Relaxed structures from a DFT study of a vacancy of N at the 180° domain wall on (10-10) in wurtzite AlN

They can include metastable forms and reference structures, such as a clean host or a free molecule. Learned potentials proposed many of the starting structures, and made any amorphous part.

The defect with the wall at one place (Al108N107, charge +3), relaxed in r2SCAN+rVV10:
215
Lattice="9.9454 0 0 0 9.3111 0 -0.0006 1.5534 24.2525" pbc="T T T"
N 2.725 2.243 0.944
Al 4.644 2.243 0.944
N 7.697 2.243 0.944
Al 9.616 2.242 0.944
N 2.725 5.347 0.944
Al 4.644 5.347 0.944
N 7.697 5.347 0.943
Al 9.616 5.347 0.944
N 2.725 8.45 0.943
Al 4.644 8.45 0.944
N 7.697 8.45 0.943
Al 9.616 8.45 0.943
N 0.257 0.691 1.81
Al 2.144 0.691 1.798
N 5.23 0.691 1.812
Al 7.116 0.691 1.797
N 0.258 3.794 1.809
Al 2.144 3.795 1.797
N 5.23 3.795 1.811
Al 7.116 3.795 1.797
N 0.258 6.899 1.81
Al 2.144 6.899 1.797
N 5.23 6.899 1.812
Al 7.116 6.898 1.797
N 2.74 0.691 3.604
Al 4.633 0.691 3.594
N 7.712 0.691 3.604
Al 9.606 0.691 3.59
N 2.74 3.795 3.604
Al 4.633 3.795 3.593
N 7.713 3.795 3.603
Al 9.607 3.794 3.589
N 2.74 6.899 3.604
Al 4.633 6.899 3.593
N 7.713 6.898 3.603
Al 9.607 6.9 3.589
N 0.255 2.243 4.493
Al 2.153 2.243 4.477
N 5.227 2.243 4.496
Al 7.123 2.244 4.474
N 0.257 5.347 4.489
Al 2.154 5.347 4.477
N 5.228 5.347 4.495
Al 7.124 5.347 4.475
Al 7.123 8.45 4.474
N 0.255 8.451 4.493
Al 2.153 8.451 4.477
N 5.227 8.45 4.497
Al 9.611 5.347 6.25
N 2.74 2.242 6.293
Al 4.635 2.244 6.265
N 7.714 2.245 6.291
Al 9.609 2.241 6.258
N 2.742 5.347 6.293
Al 4.637 5.347 6.263
N 7.716 5.347 6.293
Al 4.635 8.45 6.265
N 7.714 8.449 6.291
N 2.74 8.452 6.293
Al 9.609 8.452 6.258
Al 7.116 0.691 7.14
N 0.253 0.691 7.183
Al 2.15 0.691 7.156
N 5.223 0.691 7.183
N 0.259 3.796 7.171
Al 2.157 3.794 7.157
N 5.226 3.796 7.184
Al 7.119 3.796 7.152
N 0.259 6.898 7.171
Al 2.157 6.9 7.157
N 5.226 6.897 7.184
Al 7.119 6.897 7.152
Al 4.622 0.692 8.94
Al 9.593 0.692 8.93
Al 4.626 3.808 8.943
Al 9.611 3.823 8.911
Al 4.626 6.886 8.943
Al 9.61 6.871 8.911
N 2.729 0.692 8.985
N 7.708 0.692 8.969
N 2.728 3.791 8.987
N 7.72 3.794 8.986
N 2.728 6.903 8.987
N 7.72 6.9 8.986
Al 7.091 2.238 9.8
Al 7.091 8.456 9.8
N 0.253 2.235 9.864
Al 2.163 2.236 9.86
N 5.221 2.245 9.856
N 0.245 5.347 9.886
Al 2.152 5.347 9.856
N 5.217 5.347 9.88
Al 7.11 5.347 9.851
N 5.221 8.449 9.856
N 0.254 8.459 9.864
Al 2.163 8.458 9.86
Al 9.465 2.545 11.473
Al 9.465 8.149 11.473
Al 4.656 2.329 11.612
Al 4.656 8.366 11.612
N 7.681 2.223 11.671
N 2.755 2.253 11.67
N 2.728 5.347 11.674
Al 4.618 5.347 11.662
N 7.732 5.347 11.666
Al 9.613 5.347 11.672
N 2.755 8.441 11.67
N 7.681 8.471 11.671
Al 2.177 3.793 12.547
N 5.216 3.811 12.546
Al 2.177 6.902 12.547
N 5.216 6.884 12.546
Al 7.048 10.003 12.539
N 0.24 3.786 12.552
Al 7.109 3.824 12.561
N 0.24 6.908 12.552
Al 7.109 6.871 12.561
Al 2.878 10.003 12.629
N 5.015 10.003 12.571
Al 0.34 3.804 14.45
N 2.247 3.797 14.412
Al 5.31 3.804 14.443
N 7.232 3.795 14.414
Al 0.34 6.891 14.45
N 2.247 6.898 14.412
Al 5.31 6.891 14.443
N 7.232 6.9 14.414
N 2.255 10.003 14.368
N 7.206 10.003 14.383
Al 5.314 10.003 14.492
Al 0.481 10.003 14.803
N 4.72 2.247 15.293
Al 7.788 2.245 15.293
Al 2.853 2.292 15.319
N 9.689 2.252 15.296
Al 2.835 5.348 15.301
N 4.718 5.348 15.288
Al 7.804 5.348 15.306
N 9.693 5.348 15.288
Al 2.853 8.403 15.319
N 4.72 8.448 15.293
Al 7.788 8.45 15.293
N 9.689 8.443 15.296
N 2.226 2.239 17.069
Al 5.321 2.247 17.121
N 7.214 2.242 17.068
Al 0.344 5.348 17.112
N 2.236 5.348 17.073
Al 5.314 5.348 17.108
N 7.207 5.348 17.075
Al 5.321 8.448 17.121
N 2.226 8.457 17.069
N 7.214 8.454 17.068
Al 0.337 2.27 17.165
Al 0.337 8.425 17.165
Al 2.826 3.802 17.998
N 4.72 3.795 17.971
Al 7.787 3.801 17.995
N 9.686 3.81 17.983
Al 2.826 6.893 17.998
N 4.72 6.9 17.971
Al 7.787 6.895 17.995
N 9.686 6.886 17.983
Al 2.829 10.003 17.999
N 4.722 10.003 17.969
Al 7.791 10.003 17.994
N 9.695 10.003 17.968
Al 0.335 3.801 19.801
N 2.231 3.795 19.763
Al 5.308 3.797 19.791
N 7.204 3.795 19.764
Al 0.335 6.894 19.801
N 2.231 6.9 19.763
Al 5.308 6.899 19.791
N 7.204 6.9 19.764
Al 0.337 10.003 19.799
N 2.232 10.003 19.762
Al 5.309 10.003 19.791
N 7.207 10.003 19.762
Al 2.827 2.244 20.672
N 4.719 2.244 20.657
Al 7.797 2.245 20.671
N 9.691 2.245 20.657
Al 2.826 5.348 20.672
N 4.718 5.348 20.658
Al 7.795 5.348 20.672
N 9.689 5.348 20.666
Al 2.827 8.451 20.672
N 4.719 8.452 20.657
Al 7.797 8.451 20.671
N 9.691 8.451 20.658
N 2.228 2.244 22.449
N 7.201 2.244 22.449
N 2.228 5.348 22.45
N 2.228 8.452 22.449
N 7.201 8.452 22.449
Al 0.342 2.244 22.471
Al 5.315 2.244 22.469
Al 0.342 5.348 22.474
Al 5.314 5.348 22.47
N 7.2 5.348 22.45
Al 0.342 8.452 22.471
Al 5.314 8.452 22.469
Al 2.814 3.796 23.322
N 4.732 3.796 23.318
Al 7.785 3.796 23.322
N 9.704 3.795 23.319
Al 2.814 6.9 23.322
N 4.732 6.9 23.318
Al 7.785 6.9 23.322
N 9.705 6.901 23.319
Al 2.814 10.004 23.322
N 4.733 10.004 23.318
Al 7.786 10.004 23.321
N 9.705 10.004 23.317

The defect with the wall at one place (Al108N107, charge +3), relaxed in r2SCAN+rVV10:
215
Lattice="9.9454 0 0 0 9.3111 0 -0.0006 1.5534 24.2525" pbc="T T T"
N 2.73 2.242 0.942
Al 4.649 2.242 0.944
N 7.702 2.242 0.942
Al 9.621 2.242 0.942
N 2.73 5.346 0.942
Al 4.649 5.346 0.944
N 7.703 5.346 0.942
Al 9.622 5.347 0.943
N 7.703 8.45 0.941
N 2.73 8.45 0.941
Al 4.649 8.45 0.944
Al 9.622 8.45 0.941
N 0.261 0.69 1.81
Al 2.147 0.691 1.795
N 5.234 0.69 1.812
Al 7.12 0.691 1.795
N 0.261 3.794 1.808
Al 2.148 3.794 1.794
N 5.234 3.794 1.811
Al 7.12 3.795 1.795
N 0.261 6.899 1.809
Al 2.147 6.899 1.795
N 5.234 6.898 1.811
Al 7.12 6.898 1.795
N 2.74 0.691 3.602
Al 4.633 0.691 3.593
N 7.712 0.691 3.603
Al 9.606 0.691 3.589
N 2.74 3.794 3.602
Al 4.634 3.794 3.591
N 7.713 3.795 3.602
Al 9.607 3.793 3.588
N 2.74 6.899 3.602
Al 4.634 6.899 3.592
N 7.713 6.898 3.602
Al 9.607 6.9 3.588
N 0.253 2.242 4.492
Al 2.151 2.242 4.474
N 5.225 2.243 4.495
Al 7.122 2.244 4.473
N 0.255 5.346 4.487
Al 2.152 5.346 4.472
N 5.226 5.346 4.493
Al 7.122 5.346 4.473
N 5.225 8.45 4.496
Al 7.122 8.449 4.473
N 0.253 8.451 4.492
Al 2.151 8.45 4.474
Al 9.604 5.346 6.247
N 2.735 2.242 6.29
Al 4.63 2.244 6.263
N 7.708 2.244 6.29
Al 9.603 2.241 6.256
N 2.737 5.347 6.288
Al 4.632 5.346 6.26
N 7.711 5.347 6.292
Al 4.63 8.45 6.263
N 7.708 8.449 6.29
N 2.735 8.451 6.29
Al 9.603 8.453 6.257
Al 7.11 0.691 7.142
N 0.245 0.691 7.185
Al 2.143 0.691 7.152
N 5.216 0.691 7.183
N 0.252 3.796 7.169
Al 2.15 3.795 7.151
N 5.219 3.796 7.183
Al 7.112 3.796 7.151
N 0.252 6.897 7.169
Al 2.15 6.898 7.151
N 5.219 6.897 7.183
Al 7.112 6.897 7.151
Al 4.612 0.691 8.939
Al 9.581 0.691 8.932
Al 4.616 3.807 8.94
Al 9.598 3.822 8.907
Al 4.616 6.886 8.94
Al 9.598 6.871 8.907
N 2.718 0.691 8.98
N 7.697 0.691 8.972
N 2.719 3.794 8.979
N 7.709 3.793 8.986
N 2.719 6.899 8.979
N 7.709 6.9 8.986
Al 2.151 2.241 9.846
Al 7.079 2.238 9.807
Al 2.151 8.452 9.846
Al 7.079 8.456 9.807
N 0.241 2.237 9.866
N 5.207 2.247 9.855
N 0.233 5.347 9.883
Al 2.142 5.347 9.854
N 5.207 5.347 9.878
Al 7.102 5.347 9.854
N 5.207 8.447 9.855
N 0.241 8.456 9.866
Al 9.445 2.554 11.473
Al 9.445 8.14 11.473
Al 4.665 2.318 11.616
Al 4.665 8.376 11.616
N 7.659 2.231 11.675
N 2.739 2.262 11.654
N 2.705 5.347 11.67
Al 4.606 5.347 11.653
N 7.713 5.347 11.669
Al 9.606 5.347 11.665
N 2.739 8.432 11.654
N 7.659 8.463 11.675
N 0.237 3.785 12.576
Al 2.147 3.796 12.568
N 5.206 3.812 12.572
Al 7.078 3.828 12.587
N 0.237 6.909 12.576
Al 2.147 6.898 12.568
N 5.206 6.882 12.572
Al 7.078 6.866 12.587
Al 2.797 10.003 12.567
N 5.082 10.003 12.57
Al 7.05 10.002 12.573
N 2.723 3.792 14.348
N 2.723 6.902 14.348
Al 4.608 3.809 14.385
N 7.702 3.799 14.35
Al 9.579 3.804 14.394
Al 4.608 6.885 14.385
N 7.702 6.896 14.35
Al 9.579 6.89 14.394
N 2.752 10.003 14.385
N 7.67 10.003 14.36
Al 4.654 10.003 14.476
Al 9.417 10.003 14.882
N 0.245 2.26 15.242
Al 2.169 2.253 15.248
N 5.196 2.263 15.247
N 0.234 5.347 15.224
Al 2.154 5.347 15.242
N 5.205 5.347 15.233
N 0.245 8.434 15.242
Al 2.169 8.441 15.248
N 5.196 8.431 15.247
Al 7.08 2.291 15.253
Al 7.12 5.347 15.251
Al 7.08 8.403 15.253
N 2.274 2.247 17.102
N 7.239 2.244 17.095
Al 0.345 5.347 17.134
N 2.261 5.347 17.096
Al 5.314 5.347 17.137
N 7.235 5.347 17.1
N 2.274 8.448 17.102
N 7.239 8.451 17.095
Al 0.38 2.271 17.185
Al 5.313 2.251 17.157
Al 0.38 8.423 17.185
Al 5.313 8.444 17.157
N 9.702 10.003 17.943
Al 2.851 3.805 17.992
N 4.732 3.8 17.984
Al 7.815 3.799 17.991
N 9.702 3.805 17.984
Al 2.851 6.89 17.992
N 4.732 6.894 17.984
Al 7.815 6.895 17.991
N 9.702 6.89 17.984
Al 2.853 10.003 17.992
N 4.735 10.003 17.978
Al 7.806 10.003 17.993
Al 0.355 3.802 19.804
N 2.248 3.797 19.764
Al 5.327 3.798 19.8
N 7.221 3.795 19.764
Al 0.355 6.893 19.804
N 2.248 6.898 19.764
Al 5.327 6.897 19.8
N 7.221 6.899 19.764
Al 0.353 10.003 19.796
N 2.245 10.003 19.759
Al 5.328 10.003 19.801
N 7.223 10.003 19.764
Al 2.839 2.245 20.668
N 4.733 2.244 20.659
Al 7.811 2.246 20.669
N 9.706 2.243 20.652
Al 2.84 5.348 20.672
N 4.733 5.348 20.664
Al 7.81 5.348 20.671
N 9.704 5.348 20.666
Al 7.811 8.449 20.669
Al 2.839 8.45 20.668
N 4.733 8.451 20.659
N 9.706 8.452 20.653
N 2.239 2.244 22.447
N 7.212 2.244 22.447
N 2.239 5.348 22.45
N 7.211 5.348 22.45
N 2.239 8.452 22.447
N 7.212 8.451 22.448
Al 0.353 2.243 22.469
Al 5.325 2.244 22.471
Al 0.353 5.348 22.475
Al 5.326 5.348 22.474
Al 0.353 8.452 22.469
Al 5.325 8.451 22.471
Al 2.823 3.795 23.32
N 4.742 3.795 23.32
Al 7.795 3.795 23.32
N 9.714 3.794 23.317
Al 2.823 6.9 23.32
N 4.742 6.9 23.32
Al 7.795 6.9 23.32
N 9.714 6.901 23.317
Al 2.823 10.003 23.319
N 4.742 10.003 23.319
Al 7.795 10.003 23.319
N 9.714 10.003 23.316
